Relaxed surfaces of YCu2Si2 (I4/mmm)

Miller indices refer to the conventional cell with roughly a = 3.9 Å, c = 9.9 Å. A slab's termination, or an adsorbate's site, needn't be the most stable one. Unless it was free, the lattice is the bulk crystal's, which may come from another functional.

A (103) slab (12 Cu, 12 Si and 6 Y atoms), relaxed in PBEsol:
30
Lattice="3.9294 0 0 -1.9647 7.6909 0 0 0 29.1833" pbc="T T F"
Cu 1.965 1.546 7.953
Si 0 6.886 7.956
Y 1.965 4.808 8.393
Si 0 2.595 8.454
Cu 0 0.18 8.794
Cu 0 6.262 10.266
Si 0 3.91 10.417
Y 1.965 1.671 10.8
Si 1.965 7.13 11.125
Cu 1.965 4.773 11.442
Cu 0 3.266 12.682
Si 0 0.927 12.961
Y 0 6.365 13.346
Si 1.965 4.093 13.69
Cu 1.965 1.742 13.952
Cu 0 0.251 15.231
Si 1.965 5.591 15.493
Y 0 3.319 15.837
Si 1.965 1.067 16.222
Cu 0 6.418 16.501
Cu 1.965 4.911 17.741
Si 1.965 2.554 18.058
Y 0 0.322 18.383
Si 0 5.774 18.766
Cu 0 3.422 18.917
Cu 1.965 1.813 20.39
Si 0 7.089 20.73
Y 1.965 4.876 20.79
Cu 0 0.447 21.23
Si 0 2.798 21.227

A (112) slab (12 Cu, 12 Si and 6 Y atoms), relaxed in PBEsol:
30
Lattice="5.557 0 0 0 5.6683 0 0 0 28.5566" pbc="T T F"
Si 0 3.286 7.56
Cu 1.334 1.555 8.324
Cu 4.223 1.555 8.324
Y 2.779 4.298 8.286
Si 0 5.328 8.642
Si 2.779 1.948 10.069
Cu 1.359 0.139 10.602
Cu 4.198 0.139 10.602
Y 0 3.017 10.704
Si 2.779 4.009 11.21
Si 0 0.567 12.471
Y 2.779 1.584 13.064
Cu 1.392 4.43 13.08
Cu 4.165 4.43 13.08
Si 0 2.604 13.634
Si 2.779 4.867 14.923
Y 0 0.219 15.492
Cu 1.387 3.041 15.476
Cu 4.17 3.041 15.476
Si 2.779 1.236 16.086
Si 0 3.462 17.346
Y 2.779 4.454 17.852
Cu 1.419 1.664 17.955
Cu 4.138 1.664 17.955
Si 0 5.523 18.487
Si 2.779 2.143 19.915
Cu 1.444 0.248 20.232
Cu 4.113 0.248 20.232
Y 0 3.173 20.271
Si 2.779 4.186 20.996

A (101) slab (16 Cu, 16 Si and 8 Y atoms), relaxed in PBEsol:
40
Lattice="3.9294 0 0 0 10.6339 0 0 0 29.9052" pbc="T T F"
Y 0 0.247 7.928
Cu 1.965 2.296 8.725
Cu 0 7.749 8.847
Si 1.965 8.919 8.818
Si 0 3.427 8.884
Si 0 5.607 9.767
Si 1.965 0.37 9.991
Cu 1.965 6.882 10.246
Cu 0 1.608 10.497
Y 1.965 3.872 11.304
Y 0 9.208 11.329
Cu 0 6.143 12.101
Cu 1.965 0.86 12.288
Si 1.965 7.347 12.609
Si 0 2.077 12.756
Si 0 4.26 13.558
Si 1.965 9.517 13.56
Cu 0 0.113 14.048
Cu 1.965 5.448 14.033
Y 0 7.691 14.893
Y 1.965 2.452 15.012
Cu 0 4.695 15.872
Cu 1.965 10.03 15.857
Si 0 0.626 16.346
Si 1.965 5.883 16.347
Si 1.965 8.066 17.149
Si 0 2.796 17.296
Cu 0 9.283 17.617
Cu 1.965 4 17.804
Y 1.965 0.935 18.576
Y 0 6.271 18.601
Cu 1.965 8.535 19.408
Cu 0 3.26 19.659
Si 0 9.773 19.914
Si 1.965 4.536 20.138
Si 1.965 6.716 21.021
Si 0 1.224 21.087
Cu 1.965 2.393 21.058
Cu 0 7.847 21.18
Y 1.965 9.896 21.977

A (102) slab (28 Cu, 28 Si and 14 Y atoms), relaxed in PBEsol:
70
Lattice="7.8588 0 0 0 12.6254 0 0 0 26.0637" pbc="T T F"
Y 7.852 0.014 7.927
Cu 3.927 9.412 7.984
Cu 7.855 9.451 8.011
Si 1.975 10.583 8.277
Si 5.878 10.588 8.287
Si 0 7.147 8.422
Si 3.924 7.094 8.392
Cu 1.977 8.258 9.092
Cu 5.876 8.256 9.07
Y 1.968 5.174 9.267
Y 5.887 5.177 9.266
Cu 1.973 1.92 9.417
Cu 5.88 1.917 9.437
Si 7.857 2.988 9.759
Si 3.925 3.029 9.858
Si 2.014 12.287 9.875
Si 5.845 12.284 9.897
Cu 0.002 0.708 10.737
Cu 3.927 0.759 10.705
Y 3.928 10.167 10.732
Cu 0.007 7.009 10.807
Cu 3.923 7.044 10.775
Y 0.001 10.184 10.775
Si 0.003 4.734 11.42
Si 3.925 4.776 11.457
Si 1.961 8.048 11.506
Si 5.898 8.036 11.489
Cu 1.984 12.13 12.232
Y 1.961 2.64 12.28
Y 5.898 2.654 12.285
Cu 1.952 5.796 12.278
Cu 5.906 5.785 12.261
Cu 5.876 12.115 12.27
Si 1.964 9.882 12.991
Si 5.895 9.852 12.979
Si 0.001 0.496 13.073
Si 3.929 0.525 13.085
Cu 0.013 4.582 13.786
Cu 3.918 4.592 13.803
Y 0.004 7.737 13.784
Y 3.926 7.724 13.778
Cu 3.947 10.888 13.793
Cu 7.839 10.872 13.832
Si 0.003 2.33 14.558
Si 3.925 2.342 14.575
Si 1.962 5.644 14.644
Si 5.899 5.601 14.607
Y 1.964 0.194 15.289
Y 5.896 0.211 15.332
Cu 5.9 3.334 15.289
Cu 1.958 3.368 15.256
Cu 1.963 9.669 15.327
Cu 5.897 9.619 15.358
Si 5.898 7.348 16.206
Si 3.978 10.719 16.166
Si 7.81 10.715 16.189
Si 1.966 7.39 16.305
Cu 3.944 8.46 16.627
Cu 7.85 8.457 16.647
Y 3.936 5.2 16.797
Y 7.855 5.203 16.797
Cu 3.947 2.122 16.994
Cu 7.846 2.12 16.971
Si 1.964 3.231 17.642
Si 5.899 3.284 17.671
Si 3.945 12.415 17.776
Si 7.849 12.42 17.787
Cu 1.968 0.926 18.053
Cu 5.897 0.966 18.08
Y 1.971 10.363 18.137
